Crystal record: Ge2Al3GaO8 (P1)

This crystal was built from GeGa2O4 (Ama2; itself a constructed crystal) by replacing 75% of the Ga by Al in an ordered pattern.

The geometry is from r2SCAN (our DFT code, 500 eV cutoff). Single-point runs followed with the hybrid HSE06 (VASP). Values from PBEsol (our DFT code) follow a separate relaxation.

Computing times, on virtual CPUs of a shared Intel Xeon server
Method | k-points | One run
r2SCAN (our DFT code) | 3×6×6 | 2.5 min on 2 CPUs
PBEsol (our DFT code) | 3×6×6 | 3.2 min on 1 CPU
HSE06 (VASP) | 2×3×3 | not given
One run is the wall time to compute the 14-atom cell from scratch, at fixed geometry with those k-points, plus any analysis of its bands, orbitals and charges, which differs between methods.

The crystal is triclinic, P1 (No. 1), with a = 4.992 Å, b = 5.415 Å, c = 8.147 Å, α = 90.0°, β = 90.0°, γ = 62.8°. Its sites are O (0.933, 0.000, 0.996), (0.903, 0.991, 0.503), (0.021, 0.620, 0.752), (0.640, 0.376, 0.243), (0.549, 0.588, 0.922), (0.135, 0.413, 0.077), (0.539, 0.608, 0.579), (0.156, 0.403, 0.425); Al (0.166, 0.664, 0.948), (0.829, 0.334, 0.049), (0.162, 0.664, 0.556); Ga (0.828, 0.333, 0.450); Ge (0.589, 0.838, 0.753), (0.418, 0.168, 0.247).

Band gap (eV): r2SCAN gives 4.35, HSE06 gives 5.10, PBEsol gives 3.84
Formation energy (eV/atom): r2SCAN gives −2.404, PBEsol gives −2.245
Volume per atom (Å³): r2SCAN gives 13.99, PBEsol gives 13.93
Mean static permittivity: r2SCAN gives 7.8, PBEsol gives 9.0
Bulk modulus (GPa): PBEsol gives 50
Harmonic-mean electron mass (m_e): r2SCAN gives 1.025, PBEsol gives 1.181

In r2SCAN the gap is indirect; the valence edge is mainly O p and Ge s.

At 0 K, r2SCAN finds no imaginary vibration at the zone centre.